Relaxed structures from a DFT study of an interstitial O2 molecule in amorphous In-Ga oxide (In:Ga = 1:2)

They can include metastable forms and reference structures, such as a clean host or a free molecule. Learned potentials proposed many of the starting structures, and made any amorphous part.

A periodic cell (Ga48In24O110, charge -2), relaxed in HSE06:
182
Lattice="13.0232 0 0 0 13.0232 0 0 0 13.0232" pbc="T T T"
O 2.33 10.451 0.043
O 0.472 7.155 0.165
In 10.144 5.233 0.416
Ga 11.327 10.597 0.466
Ga 9.253 8.149 0.559
O 9.61 9.979 0.607
O 2.993 1.084 0.67
O 0.571 2.246 0.666
O 8.388 6.418 0.725
Ga 2.692 12.24 0.696
O 12.039 4.359 0.787
O 9.302 3.315 1.001
Ga 7.447 3.405 1.016
In 2.239 8.399 1.074
O 9.023 12.501 1.055
O 11.106 1.377 1.171
In 3.514 4.785 1.192
Ga 0.489 5.627 1.228
O 6.661 1.758 1.335
O 6.891 9.538 1.492
In 5.106 10.642 1.519
O 0.945 12.659 1.529
In 5.913 7.589 1.665
Ga 8.195 10.915 1.722
Ga 12.028 2.853 1.982
O 6.588 12.163 1.987
Ga 1.694 1.568 2.066
O 5.151 5.663 2.056
O 2.158 6.223 2.076
O 4.208 8.758 2.06
O 11.684 10.929 2.196
O 3.534 11.705 2.247
O 9.417 8.273 2.518
In 10.108 0.158 2.673
O 2.715 3.466 2.658
O 7.593 4.152 2.715
O 1.716 9.34 2.801
Ga 6.745 0.761 2.955
O 12.861 5.286 2.986
O 9.964 5.595 3.036
In 0.595 11.125 3.03
O 0.273 2.221 3.155
O 6.918 6.963 3.396
O 2.746 0.974 3.472
O 10.79 2.865 3.459
Ga 9.267 3.878 3.547
Ga 6.168 5.063 3.472
Ga 8.749 6.941 3.539
O 8.95 11.066 3.478
In 10.639 9.62 3.556
O 8.42 0.968 3.72
Ga 3.877 2.354 3.76
In 1.662 5.052 3.925
Ga 11.552 6.163 3.906
O 11.89 7.941 3.948
O 5.263 0.878 4.04
Ga 3.305 9.146 3.982
Ga 3.477 12.345 4.011
O 5.169 3.604 4.06
O 11.374 0.028 4.325
O 4.418 10.643 4.382
O 1.772 11.78 4.532
O 12.397 10.334 4.65
In 12.256 1.985 4.919
O 4.407 7.904 4.978
Ga 0.184 8.568 5.199
O 8.74 3.723 5.271
O 3.109 5.31 5.291
O 6.256 5.351 5.399
O 8.66 7.003 5.375
O 2 8.931 5.354
O 0.792 6.641 5.464
In 6.43 7.513 5.529
O 0.517 3.906 5.591
O 11.154 5.668 5.628
In 8.193 11.109 5.596
Ga 11.325 11.687 5.638
In 9.005 1.517 5.698
O 3.49 2.541 5.664
Ga 4.568 4.368 5.734
O 10.072 10.004 5.665
O 6.755 9.604 5.932
Ga 5.059 10.955 6.075
O 3.756 12.542 6.086
In 5.261 1.212 6.24
O 0.794 1.334 6.158
O 6.413 12.258 6.24
In 2.868 7.192 6.284
O 7.183 2.044 6.421
Ga 1.809 2.805 6.421
In 1.65 12.529 6.43
O 9.608 12.505 6.417
O 10.85 2.08 6.47
Ga 7.215 3.929 6.464
Ga 12.776 5.413 6.471
Ga 9.539 6.071 6.777
O 12.728 11.771 6.837
O 12.352 8.467 6.982
O 5.356 3.638 7.219
Ga 10.606 9.06 7.161
O 4.085 6.048 7.622
O 8.159 5.006 7.654
O 6.515 7.584 7.67
O 9.569 7.725 7.847
O 4.903 10.093 7.769
O 10.803 5.199 7.919
O 7.869 10.99 7.936
O 2.282 8.409 8.044
Ga 6.76 9.42 7.972
O 2.16 3.279 8.123
O 0.468 5.712 8.122
O 5.384 0.739 8.236
Ga 11.089 1.952 8.265
O 10.621 10.494 8.315
Ga 6.652 12.394 8.331
Ga 9.487 12.046 8.546
In 0.411 7.743 8.592
Ga 12.621 12.135 8.61
O 1.28 12.935 8.656
O 11.12 0.162 8.802
In 3.941 4.212 8.802
Ga 5.373 6.681 8.77
O 8.175 0.341 8.942
Ga 3.588 9.34 8.88
O 12.398 3.044 8.964
Ga 0.906 4.195 9.24
O 10.424 5.297 9.303
O 9.754 2.698 9.356
Ga 8.614 4.514 9.414
O 7.384 9.141 9.723
O 4.556 8.019 9.786
O 12.799 10.711 9.8
In 9.011 7.797 9.901
Ga 5.134 0.907 10.015
O 7.351 3.314 10.012
O 2.396 5.054 10.02
O 5.402 5.326 10.012
O 5.741 11.943 9.979
Ga 11.04 10.253 10.146
Ga 8.216 1.69 10.222
O 4.553 2.741 10.237
O 3.025 10.454 10.243
Ga 1.751 0.609 10.262
Ga 11.271 3.797 10.325
O 8.126 6.044 10.48
O 10.899 8.473 10.497
O 9.647 11.387 10.467
O 0.513 7.778 10.626
O 3.526 0.328 10.776
O 12.903 4.674 10.91
O 1.553 2.344 10.957
Ga 5.852 3.841 11.135
Ga 4.461 11.296 11.128
O 6.457 1.27 11.297
Ga 7.227 9.842 11.445
In 1.158 10.525 11.372
In 1.69 6.221 11.499
Ga 4.668 8.025 11.614
O 1.01 12.618 11.616
O 11.847 2.215 11.713
O 10.015 4.079 11.673
O 9.111 1.107 11.779
O 5.378 9.719 11.838
In 3.344 2.23 12.027
Ga 12.145 7.911 11.952
O 8.232 8.351 11.979
Ga 9.376 12.28 12.134
Ga 0.363 3.341 12.181
Ga 7.407 6.22 12.175
O 7.626 11.464 12.236
O 3.085 7.542 12.371
O 7.008 4.371 12.537
O 12.509 9.662 12.46
O 11.235 12.093 12.455
Ga 10.193 2.36 12.64
O 5.83 7.048 12.629
O 4.45 3.797 12.655
In 12.674 0.481 12.94
O 4.651 12.015 12.854
In 6.517 0.101 12.993
O 1.628 4.648 12.993
O 10.788 7.192 12.988
